Relaxed structures: Sn(100) on Hf-ended SrHfO3(010) (orthorhombic perovskite structure)

The metal film is strained to fit the substrate, and the learned potential PET-MAD placed it. DFT then relaxed the substrate's upper half and the film's two nearest planes, with the rest of the film rigid.

The substrate's slab alone (16 Hf, 48 O and 16 Sr atoms), relaxed in r2SCAN+rVV10:
80
Lattice="0 5.781 0 -23.0149 0 0 0 0 28.8373" pbc="T T F"
O -19.755 0.15 5.5
O -14.002 0.15 5.5
O -8.248 0.15 5.5
O -2.494 0.15 5.5
O -17.644 3.041 5.5
O -11.89 3.041 5.5
O -6.136 3.041 5.5
O -0.383 3.041 5.5
Sr -20.039 2.668 5.642
Sr -14.285 2.668 5.642
Sr -8.531 2.668 5.642
Sr -2.777 2.668 5.642
Sr -17.36 5.559 5.641
Sr -11.607 5.559 5.641
Sr -5.853 5.559 5.641
Sr -0.099 5.559 5.641
O -21.803 1.206 7.228
O -16.049 1.206 7.228
O -10.296 1.206 7.228
O -4.542 1.206 7.228
O -21.35 4.096 7.228
O -15.596 4.096 7.228
O -9.842 4.096 7.228
O -4.088 4.096 7.228
Hf -23.008 2.865 7.483
Hf -17.254 2.865 7.483
Hf -11.5 2.865 7.483
Hf -5.747 2.865 7.483
Hf -20.145 5.756 7.483
Hf -14.391 5.756 7.483
Hf -8.637 5.756 7.483
Hf -2.884 5.756 7.483
O -18.887 1.633 7.822
O -13.134 1.633 7.822
O -7.38 1.633 7.822
O -1.626 1.633 7.822
O -18.512 4.524 7.822
O -12.758 4.524 7.822
O -7.004 4.524 7.822
O -1.251 4.524 7.822
O -22.637 2.874 9.566
O -16.883 2.87 9.566
O -11.128 2.874 9.566
O -5.375 2.872 9.565
O -20.517 5.76 9.566
O -14.763 5.765 9.566
O -9.009 5.763 9.566
O -3.256 5.764 9.566
Sr -17.311 0.064 9.706
Sr -11.557 0.067 9.704
Sr -5.804 0.068 9.705
Sr -0.05 0.067 9.705
Sr -20.089 2.955 9.705
Sr -14.334 2.958 9.705
Sr -8.58 2.958 9.705
Sr -2.827 2.958 9.704
O -18.72 1.483 11.318
O -12.967 1.486 11.316
O -7.214 1.486 11.318
O -1.46 1.486 11.319
O -18.679 4.374 11.318
O -12.924 4.377 11.319
O -7.17 4.377 11.317
O -1.417 4.377 11.316
Hf -20.195 0.024 11.497
Hf -14.441 0.026 11.497
Hf -8.688 0.026 11.497
Hf -2.934 0.026 11.497
Hf -22.958 2.917 11.497
Hf -17.204 2.914 11.497
Hf -11.45 2.916 11.497
Hf -5.697 2.916 11.497
O -21.603 1.439 11.775
O -15.848 1.44 11.784
O -10.098 1.436 11.78
O -4.345 1.436 11.78
O -21.55 4.33 11.784
O -15.797 4.33 11.775
O -10.039 4.327 11.781
O -4.286 4.327 11.78

The strained film alone (56 Sn atoms), relaxed in r2SCAN+rVV10:
56
Lattice="0 5.781 0 -23.0149 0 0 0 0 28.8373" pbc="T T F"
Sn -19.771 1.492 14.515
Sn -16.483 1.493 14.534
Sn -13.188 1.479 14.498
Sn -9.905 1.461 14.538
Sn -6.631 1.46 14.51
Sn -3.349 1.459 14.513
Sn -0.051 1.491 14.523
Sn -11 4.348 14.511
Sn -20.883 4.385 14.531
Sn -17.594 4.381 14.512
Sn -14.299 4.379 14.519
Sn -7.719 4.351 14.507
Sn -4.442 4.352 14.527
Sn -1.164 4.371 14.498
Sn -22.49 1.474 17.413
Sn -19.225 1.476 17.412
Sn -15.925 1.476 17.408
Sn -12.694 1.487 17.4
Sn -9.367 1.46 17.403
Sn -6.089 1.454 17.402
Sn -2.771 1.49 17.404
Sn -8.256 4.349 17.4
Sn -4.977 4.348 17.402
Sn -21.435 4.367 17.403
Sn -18.135 4.367 17.41
Sn -14.87 4.364 17.41
Sn -11.573 4.376 17.403
Sn -1.651 4.383 17.4
Sn -19.913 1.475 20.34
Sn -16.625 1.475 20.34
Sn -13.337 1.475 20.34
Sn -10.049 1.475 20.34
Sn -6.761 1.475 20.34
Sn -3.473 1.475 20.34
Sn -0.186 1.475 20.34
Sn -20.735 4.366 20.34
Sn -17.447 4.366 20.34
Sn -14.159 4.366 20.34
Sn -10.871 4.366 20.34
Sn -7.583 4.366 20.34
Sn -4.295 4.366 20.34
Sn -1.008 4.366 20.34
Sn -22.378 1.475 23.274
Sn -19.091 1.475 23.274
Sn -15.803 1.475 23.274
Sn -12.515 1.475 23.274
Sn -9.227 1.475 23.274
Sn -5.939 1.475 23.274
Sn -2.651 1.475 23.274
Sn -21.556 4.366 23.274
Sn -18.269 4.366 23.274
Sn -14.981 4.366 23.274
Sn -11.693 4.366 23.274
Sn -8.405 4.366 23.274
Sn -5.117 4.366 23.274
Sn -1.829 4.366 23.274

The substrate's slab alone (16 Hf, 48 O and 16 Sr atoms), relaxed in r2SCAN+rVV10:
80
Lattice="0 5.781 0 -23.0149 0 0 0 0 28.8373" pbc="T T F"
O -19.755 0.15 5.5
O -14.002 0.15 5.5
O -8.248 0.15 5.5
O -2.494 0.15 5.5
O -17.644 3.041 5.5
O -11.89 3.041 5.5
O -6.136 3.041 5.5
O -0.383 3.041 5.5
Sr -20.039 2.668 5.642
Sr -14.285 2.668 5.642
Sr -8.531 2.668 5.642
Sr -2.777 2.668 5.642
Sr -17.36 5.559 5.641
Sr -11.607 5.559 5.641
Sr -5.853 5.559 5.641
Sr -0.099 5.559 5.641
O -21.803 1.206 7.228
O -16.049 1.206 7.228
O -10.296 1.206 7.228
O -4.542 1.206 7.228
O -21.35 4.096 7.228
O -15.596 4.096 7.228
O -9.842 4.096 7.228
O -4.088 4.096 7.228
Hf -23.008 2.865 7.483
Hf -17.254 2.865 7.483
Hf -11.5 2.865 7.483
Hf -5.747 2.865 7.483
Hf -20.145 5.756 7.483
Hf -14.391 5.756 7.483
Hf -8.637 5.756 7.483
Hf -2.884 5.756 7.483
O -18.887 1.633 7.822
O -13.134 1.633 7.822
O -7.38 1.633 7.822
O -1.626 1.633 7.822
O -18.512 4.524 7.822
O -12.758 4.524 7.822
O -7.004 4.524 7.822
O -1.251 4.524 7.822
O -22.631 2.862 9.561
O -16.877 2.862 9.561
O -11.124 2.862 9.561
O -5.37 2.862 9.561
O -20.525 5.752 9.561
O -14.771 5.752 9.561
O -9.017 5.752 9.561
O -3.264 5.752 9.561
Sr -17.321 0.103 9.686
Sr -11.567 0.103 9.686
Sr -5.813 0.103 9.686
Sr -0.06 0.103 9.686
Sr -20.082 2.993 9.686
Sr -14.328 2.993 9.686
Sr -8.574 2.993 9.686
Sr -2.821 2.993 9.686
O -18.749 1.512 11.302
O -12.995 1.512 11.302
O -7.241 1.512 11.302
O -1.488 1.512 11.302
O -18.658 4.402 11.305
O -12.904 4.402 11.305
O -7.15 4.402 11.305
O -1.397 4.402 11.305
Hf -20.201 0.033 11.492
Hf -14.447 0.033 11.492
Hf -8.694 0.033 11.492
Hf -2.94 0.033 11.492
Hf -22.958 2.924 11.492
Hf -17.204 2.924 11.492
Hf -11.451 2.924 11.492
Hf -5.697 2.924 11.492
O -21.651 1.398 11.788
O -15.898 1.398 11.788
O -10.144 1.398 11.788
O -4.39 1.398 11.788
O -21.51 4.29 11.786
O -15.757 4.29 11.786
O -10.003 4.29 11.786
O -4.249 4.29 11.786

The strained film alone (56 Sn atoms), relaxed in r2SCAN+rVV10:
56
Lattice="0 5.781 0 -23.0149 0 0 0 0 28.8373" pbc="T T F"
Sn -19.743 0.256 13.858
Sn -16.455 0.256 13.858
Sn -13.167 0.256 13.858
Sn -9.88 0.256 13.858
Sn -6.592 0.256 13.858
Sn -3.304 0.256 13.858
Sn -0.016 0.256 13.858
Sn -20.835 3.146 13.857
Sn -17.547 3.146 13.857
Sn -14.259 3.146 13.857
Sn -10.971 3.146 13.857
Sn -7.683 3.146 13.857
Sn -4.396 3.146 13.857
Sn -1.108 3.146 13.857
Sn -22.452 0.254 16.73
Sn -19.164 0.254 16.73
Sn -15.876 0.254 16.73
Sn -12.588 0.254 16.73
Sn -9.3 0.254 16.73
Sn -6.013 0.254 16.73
Sn -2.725 0.254 16.73
Sn -21.415 3.145 16.729
Sn -18.127 3.145 16.729
Sn -14.839 3.145 16.729
Sn -11.551 3.145 16.729
Sn -8.264 3.145 16.729
Sn -4.976 3.145 16.729
Sn -1.688 3.145 16.729
Sn -19.877 0.252 19.669
Sn -16.589 0.252 19.669
Sn -13.301 0.252 19.669
Sn -10.013 0.252 19.669
Sn -6.725 0.252 19.669
Sn -3.437 0.252 19.669
Sn -0.15 0.252 19.669
Sn -20.699 3.143 19.669
Sn -17.411 3.143 19.669
Sn -14.123 3.143 19.669
Sn -10.835 3.143 19.669
Sn -7.547 3.143 19.669
Sn -4.259 3.143 19.669
Sn -0.972 3.143 19.669
Sn -22.343 0.252 22.603
Sn -19.055 0.252 22.603
Sn -15.767 0.252 22.603
Sn -12.479 0.252 22.603
Sn -9.191 0.252 22.603
Sn -5.903 0.252 22.603
Sn -2.616 0.252 22.603
Sn -21.521 3.143 22.603
Sn -18.233 3.143 22.603
Sn -14.945 3.143 22.603
Sn -11.657 3.143 22.603
Sn -8.369 3.143 22.603
Sn -5.081 3.143 22.603
Sn -1.794 3.143 22.603
